Relaxed structures: Os(0001) on VC(001) (rock salt structure)

The metal film is strained to fit the substrate, and the learned potential PET-MAD placed it. DFT then relaxed the substrate's upper half and the film's two nearest planes, with the rest of the film rigid.

The interface (44 C, 64 Os and 44 V atoms), relaxed in r2SCAN+rVV10:
152
Lattice="2.9262 8.7786 0 -8.7786 5.8524 0 0 0 26.1322" pbc="T T F"
C -1.464 1.463 5.5
C -4.39 4.389 5.5
C -1.464 4.389 5.5
C 1.462 4.389 5.5
C -7.316 7.315 5.5
C -4.39 7.315 5.5
C -1.464 7.315 5.5
C 1.462 7.315 5.5
C -4.39 10.241 5.5
C -1.464 10.241 5.5
C -4.39 13.168 5.5
V 0 0 5.676
V -2.927 2.926 5.676
V 0 2.926 5.676
V -5.853 5.852 5.676
V -2.927 5.852 5.676
V 0 5.852 5.676
V -5.853 8.778 5.676
V -2.927 8.778 5.676
V 0 8.778 5.676
V -5.853 11.704 5.676
V -2.927 11.704 5.676
C 0 0 7.616
V -1.463 1.463 7.617
C -2.926 2.926 7.616
C 0 2.926 7.616
V -4.389 4.389 7.617
V -1.463 4.389 7.617
V 1.463 4.389 7.617
C -5.852 5.853 7.616
C -2.926 5.853 7.616
C 0 5.853 7.616
V -7.315 7.315 7.617
V -4.389 7.316 7.617
V -1.463 7.316 7.617
V 1.463 7.316 7.617
C -5.852 8.779 7.616
C -2.926 8.779 7.616
C 0 8.779 7.616
V -4.389 10.242 7.617
V -1.463 10.242 7.617
C -5.852 11.705 7.616
C -2.926 11.705 7.616
V -4.389 13.168 7.617
V -2.944 2.928 9.642
V 0.005 2.912 9.632
V -2.94 5.873 9.633
V 0.006 5.855 9.643
V -2.935 8.799 9.593
V -5.853 11.692 9.61
V -2.922 11.71 9.582
V -5.842 14.613 9.61
C -1.45 1.46 9.674
C -4.401 4.391 9.704
C -1.466 4.389 9.67
V -5.857 5.854 9.66
C -7.309 7.311 9.7
C -4.394 7.322 9.709
C -1.479 7.321 9.669
C 1.477 7.316 9.676
V -5.841 8.766 9.658
V -0.008 8.779 9.652
C -7.309 10.238 9.689
C -4.39 10.246 9.678
C -1.48 10.244 9.68
C -4.385 13.161 9.672
V -1.458 1.478 11.646
V 1.406 4.348 11.643
V -1.466 4.4 11.649
V -1.462 7.311 11.648
V 1.428 7.317 11.634
V -1.39 10.231 11.644
V -4.379 10.276 11.615
V -4.428 13.132 11.611
C -2.915 2.893 11.745
V -4.317 4.434 11.675
C -0.01 5.885 11.727
V -7.362 7.311 11.661
V -4.35 7.318 11.683
C 0.006 8.778 11.69
C -0.029 2.961 11.828
C -2.901 5.818 11.825
C -5.864 5.861 12.031
C -5.852 8.775 12.014
C -5.867 11.667 12.129
C -5.852 14.598 12.101
C -2.919 8.82 12.247
C -2.885 11.712 12.331
Os -0.198 6.163 13.728
Os -0.039 8.757 13.695
Os -2.81 2.56 13.798
Os -7.163 5.56 13.784
Os -4.643 9.042 13.791
Os -4.461 11.701 13.838
Os -0.365 3.599 13.945
Os -2.647 5.116 13.972
Os -2.439 7.652 14.034
Os -2.297 10.216 14.005
Os -0.563 1.06 14.067
Os -5.022 3.982 14.115
Os -4.823 6.517 14.107
Os 2.159 7.308 14.108
Os -6.968 8.083 14.132
Os -6.771 10.626 14.125
Os -0.724 10.099 16.124
Os -1.284 2.427 16.164
Os 1.106 3.539 16.231
Os -3.457 3.876 16.177
Os -1.087 4.98 16.17
Os -5.682 5.328 16.246
Os 1.283 6.096 16.213
Os -3.272 6.44 16.195
Os -7.845 6.815 16.232
Os -0.905 7.539 16.189
Os -5.465 7.904 16.221
Os 1.465 8.649 16.183
Os -3.1 8.999 16.221
Os -5.277 10.467 16.235
Os -2.935 11.547 16.242
Os -5.096 13.033 16.23
Os -0.587 1.082 18.398
Os -2.782 2.545 18.398
Os -0.405 3.642 18.398
Os -4.977 4.008 18.398
Os -2.599 5.105 18.398
Os -7.172 5.471 18.398
Os -0.222 6.202 18.398
Os -4.794 6.568 18.398
Os 2.156 7.3 18.398
Os -2.416 7.666 18.398
Os -6.989 8.031 18.398
Os -0.039 8.763 18.398
Os -4.611 9.129 18.398
Os -2.234 10.226 18.398
Os -6.806 10.592 18.398
Os -4.428 11.689 18.398
Os -1.258 2.423 20.553
Os 1.119 3.52 20.553
Os -3.453 3.886 20.553
Os -1.075 4.983 20.553
Os -5.647 5.349 20.553
Os 1.302 6.081 20.553
Os -3.27 6.446 20.553
Os -7.842 6.812 20.553
Os -0.892 7.544 20.553
Os -5.465 7.909 20.553
Os 1.485 8.641 20.553
Os -3.087 9.007 20.553
Os -0.71 10.104 20.553
Os -5.282 10.47 20.553
Os -2.904 11.567 20.553
Os -5.099 13.03 20.553

The substrate's slab alone (44 C and 44 V atoms), relaxed in r2SCAN+rVV10:
88
Lattice="2.9262 8.7786 0 -8.7786 5.8524 0 0 0 26.1322" pbc="T T F"
C -1.464 1.463 5.5
C -4.39 4.389 5.5
C -1.464 4.389 5.5
C 1.462 4.389 5.5
C -7.316 7.315 5.5
C -4.39 7.315 5.5
C -1.464 7.315 5.5
C 1.462 7.315 5.5
C -4.39 10.241 5.5
C -1.464 10.241 5.5
C -4.39 13.168 5.5
V 0 0 5.676
V -2.927 2.926 5.676
V 0 2.926 5.676
V -5.853 5.852 5.676
V -2.927 5.852 5.676
V 0 5.852 5.676
V -5.853 8.778 5.676
V -2.927 8.778 5.676
V 0 8.778 5.676
V -5.853 11.704 5.676
V -2.927 11.704 5.676
C 0 0 7.616
V -1.463 1.463 7.617
C -2.926 2.926 7.616
C 0 2.926 7.616
V -4.389 4.389 7.617
V -1.463 4.389 7.617
V 1.463 4.389 7.617
C -5.852 5.853 7.616
C -2.926 5.853 7.616
C 0 5.853 7.616
V -7.315 7.315 7.617
V -4.389 7.316 7.617
V -1.463 7.316 7.617
V 1.463 7.316 7.617
C -5.852 8.779 7.616
C -2.926 8.779 7.616
C 0 8.779 7.616
V -4.389 10.242 7.617
V -1.463 10.242 7.617
C -5.852 11.705 7.616
C -2.926 11.705 7.616
V -4.389 13.168 7.617
V 0.001 0.001 9.633
V -2.926 2.927 9.633
V 0.001 2.927 9.633
V -5.852 5.853 9.633
V -2.926 5.853 9.633
V 0.001 5.853 9.633
V -5.852 8.779 9.633
V -2.926 8.779 9.633
V 0 8.779 9.633
V -5.852 11.706 9.633
V -2.926 11.706 9.633
C -1.462 1.464 9.717
C -4.389 4.39 9.717
C -1.462 4.39 9.717
C 1.464 4.39 9.717
C -7.315 7.316 9.717
C -4.389 7.316 9.717
C -1.463 7.316 9.717
C 1.464 7.316 9.717
C -4.389 10.242 9.717
C -1.463 10.242 9.717
C -4.389 13.168 9.717
V -1.462 1.464 11.629
V -4.389 4.39 11.629
V -1.463 4.39 11.629
V 1.464 4.39 11.629
V -7.315 7.316 11.629
V -4.389 7.316 11.629
V -1.462 7.316 11.629
V 1.464 7.316 11.629
V -4.389 10.242 11.629
V -1.463 10.242 11.629
V -4.389 13.169 11.629
C 0.001 0.001 11.797
C -2.926 2.927 11.797
C 0.001 2.927 11.797
C -5.852 5.853 11.797
C -2.926 5.853 11.797
C 0.001 5.853 11.797
C -5.852 8.779 11.797
C -2.926 8.779 11.797
C 0.001 8.779 11.797
C -5.852 11.706 11.797
C -2.926 11.706 11.797

The strained film alone (64 Os atoms), relaxed in r2SCAN+rVV10:
64
Lattice="2.9262 8.7786 0 -8.7786 5.8524 0 0 0 26.1322" pbc="T T F"
Os -0.627 1.091 14.044
Os -2.821 2.554 14.044
Os -0.444 3.652 14.044
Os -5.016 4.017 14.044
Os -2.638 5.115 14.044
Os -7.211 5.481 14.044
Os -0.261 6.212 14.044
Os -4.833 6.578 14.044
Os 2.117 7.309 14.044
Os -2.455 7.675 14.044
Os -7.028 8.041 14.044
Os -0.078 8.773 14.044
Os -4.65 9.138 14.044
Os -2.272 10.236 14.044
Os -6.845 10.601 14.044
Os -4.467 11.699 14.044
Os -1.307 2.43 16.2
Os 1.071 3.527 16.2
Os -3.501 3.893 16.2
Os -1.124 4.99 16.2
Os -5.696 5.356 16.2
Os 1.254 6.088 16.2
Os -3.318 6.453 16.2
Os -7.891 6.819 16.2
Os -0.941 7.551 16.2
Os -5.513 7.917 16.2
Os 1.437 8.648 16.2
Os -3.136 9.014 16.2
Os -0.758 10.111 16.2
Os -5.33 10.477 16.2
Os -2.953 11.574 16.2
Os -5.147 13.037 16.2
Os -0.626 1.093 18.409
Os -2.821 2.556 18.409
Os -0.443 3.654 18.409
Os -5.016 4.019 18.409
Os -2.638 5.117 18.409
Os -7.21 5.483 18.409
Os -0.26 6.214 18.409
Os -4.833 6.58 18.409
Os 2.117 7.311 18.409
Os -2.455 7.677 18.409
Os -7.027 8.043 18.409
Os -0.078 8.774 18.409
Os -4.65 9.14 18.409
Os -2.272 10.238 18.409
Os -6.844 10.603 18.409
Os -4.467 11.701 18.409
Os -1.297 2.434 20.564
Os 1.081 3.532 20.564
Os -3.491 3.898 20.564
Os -1.114 4.995 20.564
Os -5.686 5.361 20.564
Os 1.264 6.092 20.564
Os -3.309 6.458 20.564
Os -7.881 6.824 20.564
Os -0.931 7.555 20.564
Os -5.503 7.921 20.564
Os 1.447 8.653 20.564
Os -3.126 9.018 20.564
Os -0.748 10.116 20.564
Os -5.32 10.482 20.564
Os -2.943 11.579 20.564
Os -5.137 13.042 20.564
